Relaxed structures: R-3m KErS2(10-14) on F-43m CdSe(110)

3 cells of KErS2(10-14) on 4 of CdSe(110), with [20-2-1] along [1-10]; the film is strained by +2.4% and +0.5% in the plane and −0.2% along its normal. The learned potential PET-MAD placed the film on the substrate, for up to three pairs of terminations. DFT then relaxed up to 6 Å on each side of the interface, with the rest of the substrate held and the rest of the film rigid, and the same atoms of each slab alone.

The interface (44 Cd, 21 Er, 21 K, 42 S and 44 Se atoms), relaxed in r2SCAN+rVV10:
172
Lattice="8.6421 0 0 0 12.2218 0 0 0 56" pbc="T T F"
Se 2.166 1.693 6.84
Se 6.487 1.693 6.84
Se 2.166 7.804 6.84
Se 6.487 7.804 6.84
Cd 0.005 0.479 7.572
Cd 4.326 0.479 7.572
Cd 0.005 6.59 7.572
Cd 4.326 6.59 7.572
Cd 2.165 3.071 9.064
Cd 6.486 3.071 9.064
Cd 2.165 9.182 9.064
Cd 6.486 9.182 9.064
Se 0.004 4.598 9.234
Se 4.325 4.598 9.234
Se 0.004 10.708 9.234
Se 4.325 10.708 9.234
Se 2.165 1.574 11.302
Se 6.486 1.574 11.302
Se 2.165 7.685 11.302
Se 6.486 7.685 11.302
Cd 0.005 0.041 11.39
Cd 4.326 0.041 11.39
Cd 0.005 6.152 11.39
Cd 4.326 6.152 11.39
Cd 2.16 3.056 13.496
Cd 6.482 3.056 13.496
Se 0 4.583 13.496
Se 4.321 4.583 13.496
Cd 2.16 9.166 13.496
Cd 6.482 9.166 13.496
Se 0 10.694 13.496
Se 4.321 10.694 13.496
Cd 0 0 15.657
Cd 4.321 0 15.657
Se 2.16 1.528 15.657
Se 6.482 1.528 15.657
Cd 0 6.111 15.657
Cd 4.321 6.111 15.657
Se 2.16 7.639 15.657
Se 6.482 7.639 15.657
Cd 2.16 3.056 17.817
Cd 6.482 3.056 17.817
Se 0 4.583 17.817
Se 4.321 4.583 17.817
Cd 2.16 9.166 17.817
Cd 6.482 9.166 17.817
Se 0 10.694 17.817
Se 4.321 10.694 17.817
Cd 0 0 19.978
Cd 4.321 0 19.978
Se 2.16 1.528 19.978
Se 6.482 1.528 19.978
Cd 0 6.111 19.978
Cd 4.321 6.111 19.978
Se 2.16 7.639 19.978
Se 6.482 7.639 19.978
Cd 2.16 3.056 22.138
Cd 6.482 3.056 22.138
Se 0 4.583 22.138
Se 4.321 4.583 22.138
Cd 2.16 9.166 22.138
Cd 6.482 9.166 22.138
Se 0 10.694 22.138
Se 4.321 10.694 22.138
Cd 4.329 0.103 24.243
Cd 8.634 0.129 24.198
Se 2.14 7.546 24.244
Se 6.471 7.464 24.165
Se 6.474 1.648 24.346
Se 2.166 1.627 24.367
Cd 0.009 5.972 24.402
Cd 4.28 5.994 24.391
Cd 6.425 9.067 26.209
Cd 2.189 9.311 26.181
Se 8.565 10.623 26.182
Se 4.378 10.707 26.32
Cd 6.396 3.098 26.585
Cd 2.199 3.026 26.653
Se 0.01 4.573 26.695
Se 4.262 4.685 26.729
Cd 8.501 0.16 28.065
Cd 0.078 6.588 28.434
Se 6.491 7.85 28.492
Se 2.132 8.136 28.527
Se 2.124 1.241 28.613
Se 6.358 1.445 28.612
Cd 4.238 6.554 28.684
Cd 4.318 11.922 28.66
K 6.589 4.505 31.005
S 4.054 10.827 31.004
S 4.075 6.582 31.273
S 4.065 2.655 31.43
Er 2.232 8.739 31.36
K 6.605 8.797 31.403
K 6.597 0.615 31.536
Er 2.265 0.712 31.473
S 0.425 6.612 31.514
S 0.448 10.798 31.548
S 0.407 2.671 31.678
Er 2.309 4.575 31.688
S 2.248 8.715 34.056
S 2.237 0.577 34.169
Er 0.364 2.611 34.345
S 2.227 4.683 34.26
Er 0.353 6.696 34.296
K 4.754 6.674 34.306
Er 0.416 10.772 34.286
K 4.711 10.775 34.261
K 4.732 2.631 34.382
S 7.193 0.563 34.529
S 7.187 4.661 34.498
S 7.194 8.74 34.496
S 0.432 2.644 37.033
S 0.432 6.718 37.033
S 0.432 10.791 37.033
K 2.877 0.562 37.224
Er 7.2 0.564 37.223
K 2.877 4.636 37.224
Er 7.2 4.638 37.223
K 2.877 8.71 37.224
Er 7.2 8.711 37.223
S 5.323 2.553 37.415
S 5.323 6.627 37.415
S 5.323 10.701 37.415
S 7.223 0.607 39.938
S 7.223 4.681 39.938
S 7.223 8.755 39.938
K 1.025 2.599 40.129
Er 5.349 2.601 40.129
K 1.025 6.673 40.129
Er 5.349 6.675 40.129
K 1.025 10.747 40.129
Er 5.349 10.749 40.129
S 3.471 0.516 40.32
S 3.471 4.59 40.32
S 3.471 8.664 40.32
S 5.371 2.644 42.844
S 5.371 6.718 42.844
S 5.371 10.791 42.844
Er 3.497 0.564 43.034
K 7.816 0.562 43.034
Er 3.497 4.638 43.034
K 7.816 4.636 43.034
Er 3.497 8.711 43.034
K 7.816 8.71 43.034
S 1.619 2.553 43.225
S 1.619 6.627 43.225
S 1.619 10.701 43.225
S 3.489 0.545 45.813
S 3.489 4.619 45.813
S 3.489 8.693 45.813
Er 1.647 2.583 45.993
K 5.902 2.583 45.985
Er 1.647 6.657 45.993
K 5.902 6.657 45.985
Er 1.647 10.731 45.993
K 5.902 10.731 45.985
S 8.376 0.544 46.061
S 8.376 4.618 46.061
S 8.376 8.692 46.061
Er 8.247 0.545 48.699
S 1.519 2.58 48.735
Er 8.247 4.619 48.699
S 1.519 6.654 48.735
Er 8.247 8.693 48.699
S 1.519 10.728 48.735
K 4.022 0.543 49.069
S 6.52 2.582 49.073
K 4.022 4.617 49.069
S 6.52 6.656 49.073
K 4.022 8.691 49.069
S 6.52 10.73 49.073

The strained slab of R-3m KErS2(10-14) alone (21 Er, 21 K and 42 S atoms), relaxed in r2SCAN+rVV10:
84
Lattice="8.6421 0 0 0 12.2218 0 0 0 32" pbc="T T F"
K 6.585 0.597 7.099
S 4.038 2.634 7.124
K 6.585 4.671 7.102
S 4.038 6.708 7.124
K 6.585 8.745 7.102
S 4.038 10.782 7.124
Er 2.337 0.597 7.518
S 0.456 2.634 7.469
Er 2.337 4.671 7.518
S 0.456 6.708 7.469
Er 2.337 8.745 7.518
S 0.456 10.782 7.469
S 2.212 0.597 10.104
S 2.212 4.671 10.104
S 2.212 8.745 10.104
Er 0.328 2.634 10.184
K 4.719 2.63 10.187
Er 0.328 6.708 10.184
K 4.72 6.705 10.186
Er 0.328 10.782 10.184
K 4.718 10.779 10.187
S 7.154 0.595 10.361
S 7.154 4.669 10.361
S 7.155 8.743 10.361
S 0.376 2.657 12.912
S 0.376 6.731 12.912
S 0.376 10.805 12.912
K 2.821 0.575 13.102
Er 7.144 0.577 13.102
K 2.821 4.649 13.102
Er 7.144 4.651 13.102
K 2.821 8.723 13.102
Er 7.144 8.725 13.102
S 5.266 2.566 13.293
S 5.266 6.64 13.293
S 5.266 10.714 13.293
S 7.166 0.62 15.817
S 7.166 4.694 15.817
S 7.166 8.768 15.817
K 0.969 2.612 16.008
Er 5.292 2.614 16.007
K 0.969 6.686 16.008
Er 5.292 6.688 16.007
K 0.969 10.76 16.008
Er 5.292 10.762 16.007
S 3.414 0.529 16.199
S 3.414 4.603 16.199
S 3.414 8.677 16.199
S 5.314 2.657 18.722
S 5.314 6.731 18.722
S 5.314 10.805 18.722
Er 3.44 0.577 18.913
K 7.759 0.575 18.913
K 7.759 4.649 18.913
Er 3.44 4.651 18.913
Er 3.44 8.725 18.913
K 7.759 8.723 18.913
S 1.563 2.566 19.104
S 1.563 6.64 19.104
S 1.563 10.714 19.104
S 3.432 0.558 21.692
S 3.432 4.632 21.692
S 3.432 8.706 21.692
S 8.32 0.557 21.94
Er 1.59 2.596 21.872
K 5.845 2.596 21.864
S 8.32 4.631 21.94
Er 1.59 6.67 21.872
K 5.845 6.67 21.864
S 8.32 8.705 21.94
Er 1.59 10.744 21.872
K 5.845 10.744 21.864
Er 8.191 0.558 24.578
S 1.462 2.594 24.613
Er 8.191 4.632 24.578
S 1.462 6.668 24.613
Er 8.191 8.706 24.578
S 1.462 10.742 24.613
K 3.966 0.556 24.948
K 3.966 4.63 24.948
K 3.966 8.704 24.948
S 6.464 2.595 24.952
S 6.464 6.669 24.952
S 6.464 10.743 24.952
